Relaxed structures from a DFT study of the reaction O-Si(SiCl3)Cl2* + H2O + H2O → O-Si(SiCl3)Cl(OH)* + HCl + H2O (co-reactant's ligand exchange; following O-H* + Si2Cl6 → O-Si(SiCl3)Cl2* + HCl; the grafted Si is bonded to one O of the surface; SiCl3 = trichlorosilyl) on α-cristobalite SiO2(101) with 4.9 single silanols per nm²

They can include metastable forms and reference structures, such as a clean host or a free molecule. Learned potentials proposed many of the starting structures, and made any amorphous part.

A slab (Cl4H16O65Si34), relaxed in r2SCAN+rVV10 with the first 40 atoms held:
119
Lattice="12.8567 0 0 -2.0524 12.6918 0 0 0 25" pbc="T T F"
H 7.08 2.814 6
H 3.353 5.987 6
H -0.375 9.16 6
H 8.755 12.333 6
H 1.73 0.184 6.474
H 10.859 3.357 6.474
H 7.132 6.53 6.474
H 3.405 9.703 6.474
O 5.86 1.102 7.332
O 2.133 4.275 7.332
O 11.262 7.448 7.332
O 7.535 10.621 7.332
Si 6.589 2.542 7.355
Si 2.862 5.715 7.355
Si -0.866 8.888 7.355
Si 8.264 12.061 7.355
Si 2.254 0.294 7.843
O 9.266 0.518 7.774
Si 11.383 3.467 7.843
O 5.539 3.691 7.774
Si 7.656 6.64 7.843
O 1.812 6.864 7.774
Si 3.929 9.813 7.843
O 10.942 10.037 7.774
O 0 2.816 7.898
O 9.129 5.989 7.898
O 5.402 9.162 7.898
O 1.675 12.335 7.898
Si 5.232 0.017 8.345
O 2.383 1.84 8.29
Si 1.505 3.19 8.345
O 11.512 5.013 8.29
Si 10.634 6.363 8.345
O 7.785 8.186 8.29
Si 6.907 9.536 8.345
O 4.058 11.358 8.29
O 7.806 2.577 8.414
O 4.078 5.75 8.414
O 0.351 8.923 8.414
O 9.48 12.096 8.414
Si 9.109 1.722 8.848
Si 1.643 8.063 8.849
Si 10.78 11.239 8.847
O 10.409 2.678 8.863
Si 5.377 4.891 8.858
O 6.679 5.85 8.863
O 2.954 9.013 8.868
O -0.772 12.191 8.865
O 5.273 0.63 9.839
O 1.554 3.847 9.815
O 10.65 7.02 9.82
O 6.912 10.128 9.847
O 8.95 1.149 10.35
O 1.371 7.489 10.33
O 10.572 10.67 10.343
O 5.206 4.313 10.358
O 0.192 2.101 11.193
O 9.239 5.334 11.233
Si 4.663 0.367 11.307
Si 0.918 3.546 11.259
Si 10.028 6.744 11.278
Si 6.324 9.919 11.332
O 1.866 11.623 11.305
O 5.561 8.506 11.451
O -0.146 4.702 11.626
O 3.619 1.547 11.66
O 9.008 7.93 11.686
O 5.315 11.136 11.664
Si 1.953 7.605 11.834
Si -1.708 10.843 11.845
Si 9.49 1.371 11.861
Si 5.704 4.5 11.892
O 3.425 6.956 11.852
O -0.242 10.19 11.967
O 10.959 0.747 12.076
O 7.187 3.892 12.102
O 9.596 2.933 12.245
Si 12.509 1.091 12.347
O 5.8 6.053 12.31
O 2.099 9.151 12.295
O -1.578 12.395 12.269
O 5.841 0.418 12.421
O 2.088 3.578 12.374
Si 8.725 4.287 12.365
O 11.215 6.745 12.374
Si 4.882 7.384 12.414
O 7.549 10.009 12.392
Si 1.285 10.541 12.36
O 8.457 0.594 12.829
Si 3.393 2.709 12.767
O 4.681 3.677 12.84
Si -0.35 5.848 12.753
O 0.954 6.803 12.825
Si 8.841 9.114 12.771
O 10.147 10.053 12.837
Si 5.136 12.295 12.773
O -0.131 1.807 13.795
O 8.925 4.968 13.833
O 1.425 11.224 13.832
O 4.671 7.881 13.922
H 0.764 1.75 14.159
O 3.009 2.041 14.202
H 9.823 4.927 14.189
O -0.728 5.161 14.179
O 4.981 11.627 14.237
O 8.533 8.503 14.258
H -0.35 4.295 14.367
H 8.649 7.556 14.392
H 5.3 8.412 14.441
H 3.492 1.254 14.473
H 1.711 10.669 14.561
H 7.159 9.339 15.086
Cl 9.066 11.912 15.335
O 6.253 9.55 15.389
Si 5.671 11.058 15.582
Cl 9.034 1.75 15.962
Si 7.37 12.474 16.33
Cl 4.176 10.919 16.963
Cl 7.679 12.227 18.329

A slab (Cl4H16O65Si34), relaxed in r2SCAN+rVV10 with the first 40 atoms held:
119
Lattice="12.8567 0 0 -2.0524 12.6918 0 0 0 25" pbc="T T F"
H 7.08 2.814 6
H 3.353 5.987 6
H -0.375 9.16 6
H 8.755 12.333 6
H 1.73 0.184 6.474
H 10.859 3.357 6.474
H 7.132 6.53 6.474
H 3.405 9.703 6.474
O 5.86 1.102 7.332
O 2.133 4.275 7.332
O 11.262 7.448 7.332
O 7.535 10.621 7.332
Si 6.589 2.542 7.355
Si 2.862 5.715 7.355
Si -0.866 8.888 7.355
Si 8.264 12.061 7.355
Si 2.254 0.294 7.843
O 9.266 0.518 7.774
Si 11.383 3.467 7.843
O 5.539 3.691 7.774
Si 7.656 6.64 7.843
O 1.812 6.864 7.774
Si 3.929 9.813 7.843
O 10.942 10.037 7.774
O 0 2.816 7.898
O 9.129 5.989 7.898
O 5.402 9.162 7.898
O 1.675 12.335 7.898
Si 5.232 0.017 8.345
O 2.383 1.84 8.29
Si 1.505 3.19 8.345
O 11.512 5.013 8.29
Si 10.634 6.363 8.345
O 7.785 8.186 8.29
Si 6.907 9.536 8.345
O 4.058 11.358 8.29
O 7.806 2.577 8.414
O 4.078 5.75 8.414
O 0.351 8.923 8.414
O 9.48 12.096 8.414
Si 10.776 11.237 8.849
Si 9.108 1.721 8.851
O 10.409 2.677 8.863
Si 5.378 4.891 8.851
O 6.679 5.848 8.863
Si 1.651 8.064 8.856
O 2.952 9.022 8.864
O -0.774 12.188 8.867
O 5.241 0.651 9.83
O 1.534 3.831 9.824
O 10.67 7.015 9.818
O 6.909 10.173 9.829
O 5.197 4.293 10.34
O 10.539 10.661 10.338
O 8.94 1.153 10.354
O 1.468 7.49 10.356
O 0.121 2.141 11.244
O 9.209 5.349 11.212
Si 4.598 0.418 11.289
Si 0.877 3.574 11.269
Si 9.997 6.763 11.256
O 5.467 8.539 11.29
Si 6.267 9.944 11.289
O 1.777 11.685 11.284
O 3.584 1.623 11.643
O -0.156 4.768 11.608
O 8.978 7.966 11.595
O 5.27 11.166 11.643
Si 9.438 1.383 11.879
Si 5.69 4.524 11.867
Si 1.943 7.688 11.895
Si 11.055 10.839 11.859
O -0.333 10.19 12.014
O 10.901 0.756 12.134
O 7.162 3.912 12.114
O 3.413 7.079 12.141
O 9.562 2.949 12.246
O 5.806 6.094 12.202
O 2.037 9.252 12.286
Si 1.187 10.62 12.35
O -1.649 12.397 12.258
O 5.778 0.452 12.395
Si 12.455 1.1 12.379
O 2.036 3.609 12.397
Si 8.703 4.311 12.356
O 11.156 6.768 12.385
Si 4.961 7.457 12.395
O 7.45 9.961 12.391
Si -0.384 5.901 12.746
O 8.377 0.627 12.836
Si 3.366 2.77 12.771
O 4.647 3.754 12.833
O 0.89 6.891 12.836
Si 8.751 9.077 12.753
O 10.033 10.063 12.844
Si 5.064 12.317 12.754
O -0.163 1.769 13.845
O 8.917 5.009 13.815
O 1.329 11.363 13.791
O 5.163 8.045 13.889
H 0.744 1.733 14.18
O 3.013 2.119 14.218
H 9.817 4.961 14.166
O -0.743 5.191 14.168
H 6.068 8.197 14.188
O 8.411 8.344 14.164
O 4.856 11.616 14.201
H 8.707 7.433 14.275
H -0.342 4.336 14.352
H 0.8 11.054 14.532
H 3.666 1.547 14.637
Si 4.522 11.913 15.741
Cl 2.507 8.788 15.789
Cl 5.89 1.163 15.916
O 5.898 11.709 16.571
Si 2.876 10.551 16.723
Cl 1.083 11.524 16.982
H 5.85 11.609 17.524
Cl 3.597 10.161 18.61
